Relaxed structures: R-3 La4Ti3O12(0001) on R-3m Al4C3(0001)

1 cell of La4Ti3O12(0001) on 3 of Al4C3(0001), with [1-210] along [10-10]; the film is strained by +3.9% and +3.9% in the plane and −2.5% along its normal. The learned potential PET-MAD placed the film on the substrate, for up to three pairs of terminations. DFT then relaxed up to 6 Å on each side of the interface, with the rest of the substrate held and the rest of the film rigid, and the same atoms of each slab alone.

The interface (36 Al, 27 C, 12 La, 36 O and 9 Ti atoms), relaxed in r2SCAN+rVV10:
120
Lattice="0 5.7685 0 -4.9956 -2.8842 0 0 0 64" pbc="T T F"
Al -3.332 1.918 7.774
Al -0.002 1.918 7.774
Al -1.667 4.802 7.774
C -3.332 -0.005 8.011
C -1.667 2.879 8.011
C -0.002 5.763 8.011
Al -3.329 -0.004 9.953
Al -4.994 2.881 9.953
Al -1.663 2.881 9.953
C -3.33 1.919 10.959
C 0 1.919 10.959
C -1.665 4.804 10.959
Al -4.994 0.957 11.941
Al -1.664 0.957 11.941
Al -3.329 3.841 11.941
C -3.33 -1.923 13.85
C -1.665 0.961 13.85
C 0 3.846 13.85
Al -1.665 -0.961 14.187
Al -3.33 1.923 14.187
Al 0 1.923 14.187
Al -3.33 -1.923 16.006
Al -1.665 0.961 16.006
Al 0 3.846 16.006
C -1.665 -0.961 16.343
C -3.33 1.923 16.343
C 0 1.923 16.343
Al -1.665 -0.961 18.255
Al -3.33 1.923 18.255
Al 0 1.923 18.255
C -3.33 -1.923 19.246
C -1.665 0.961 19.246
C 0 3.846 19.246
Al -3.33 0 20.237
Al 0 0 20.237
Al -1.665 2.884 20.237
C -3.33 0 22.149
C 0 0 22.149
C -1.665 2.884 22.149
Al -3.33 -1.923 22.487
Al -1.665 0.961 22.487
Al 0 3.846 22.487
Al -3.33 0 24.305
Al 0 0 24.305
Al -1.665 2.884 24.305
C -3.33 -1.923 24.642
C -1.665 0.961 24.642
C 0 3.846 24.642
Al -3.368 -1.902 26.562
Al -4.994 0.919 26.562
Al -1.628 0.984 26.562
C -4.994 -2.861 27.536
C -3.35 -0.01 27.537
C -1.645 2.872 27.537
Al -1.664 -0.961 28.494
Al -3.33 1.923 28.499
Al 0 1.923 28.66
C -1.664 -0.96 30.375
C -3.331 1.923 30.385
C -4.993 -0.961 30.703
Al -3.188 0.087 30.902
Al -1.819 2.973 30.902
Al -0.002 5.603 30.902
O -2.885 0.187 32.927
O -2.05 3.18 32.925
O -0.064 5.291 32.929
La -0.002 1.924 33.155
Ti -1.667 -0.961 33.771
La -3.333 1.923 34.89
O -3.313 -1.393 35.096
O -1.215 0.685 35.099
O -0.469 3.595 35.097
Ti 0 1.924 36.255
O -4.512 -2.57 37.213
O -3.841 0.263 37.211
O -1.629 2.311 37.22
La -1.665 -0.96 37.295
Ti -3.331 1.924 38.495
O -2.135 0.678 39.26
O -2.851 3.582 39.259
O -0.013 4.394 39.26
La -0.001 1.925 39.553
La -1.665 -0.958 41.218
O -4.529 -2.6 41.513
O -3.811 0.265 41.511
O -1.653 2.339 41.511
Ti -3.33 1.925 42.277
La 0 1.925 43.459
O -2.161 0.653 43.564
O -2.815 3.571 43.563
O -0.019 4.43 43.565
Ti -1.663 4.807 44.624
O -3.311 -0.585 45.683
O -0.52 0.275 45.683
O -1.17 3.194 45.682
La -3.331 1.925 45.784
Ti -0.001 1.924 46.97
O -4.517 0.698 47.734
O -1.678 1.51 47.736
O -3.8 3.562 47.736
La -1.666 -0.959 48.029
La -3.33 1.926 49.694
O -3.318 -0.545 49.986
O -0.481 0.265 49.986
O -1.199 3.169 49.988
Ti -4.995 -0.959 50.753
La -1.665 -0.959 51.935
O -4.502 0.704 52.019
O -1.721 1.515 52.005
O -3.798 3.523 52.007
Ti -3.329 1.921 53.033
O -2.911 0.319 54.177
O -4.933 2.359 54.178
O -2.165 3.082 54.177
La -0.003 1.926 54.425
Ti -1.67 -0.955 55.504
O -3.272 -1.472 56.237
O -1.317 0.682 56.243
La -3.341 1.929 56.225
O -0.429 3.681 56.24

The strained slab of R-3 La4Ti3O12(0001) alone (12 La, 36 O and 9 Ti atoms), relaxed in r2SCAN+rVV10:
57
Lattice="0 5.7685 0 -4.9956 -2.8842 0 0 0 38.4" pbc="T T F"
O -2.918 0.151 7.578
La -0.001 1.916 7.603
O -2.006 3.155 7.58
O -0.069 5.327 7.585
Ti -1.668 4.801 8.322
La -3.331 1.917 9.418
O -3.388 -1.402 9.652
O -1.176 0.745 9.655
O -0.421 3.514 9.653
Ti -4.993 -0.967 10.79
O -4.523 -2.585 11.798
O -3.831 0.235 11.805
O -1.613 2.317 11.812
La -1.663 4.801 11.884
Ti -3.331 1.917 13.068
O -2.135 0.67 13.833
O -2.851 3.575 13.832
O -0.013 4.386 13.833
La -0.001 1.917 14.127
La -1.665 4.803 15.791
O -4.529 -2.607 16.086
O -3.811 0.258 16.084
O -1.653 2.332 16.084
Ti -3.329 1.918 16.85
La 0 1.918 18.032
O -2.16 0.646 18.137
O -2.815 3.563 18.136
O -0.019 4.423 18.139
Ti -1.663 4.8 19.198
O -3.311 -0.592 20.256
O -0.519 0.267 20.256
O -1.169 3.186 20.255
La -3.33 1.917 20.358
Ti 0 1.917 21.544
O -4.516 0.69 22.308
O -1.678 1.502 22.309
O -3.8 3.555 22.309
La -1.666 4.802 22.602
La -3.33 1.919 24.267
O -3.318 -0.552 24.56
O -0.481 0.258 24.56
O -1.199 3.161 24.562
Ti -4.995 -0.967 25.326
La -1.665 4.802 26.508
O -4.502 0.697 26.593
O -1.721 1.508 26.578
O -3.797 3.516 26.58
Ti -3.329 1.914 27.606
O -2.91 0.311 28.75
O -4.933 2.351 28.751
O -2.165 3.075 28.75
La -0.002 1.918 28.998
Ti -1.67 -0.962 30.078
O -3.272 -1.479 30.81
O -1.317 0.674 30.816
La -3.341 1.922 30.798
O -0.429 3.673 30.813
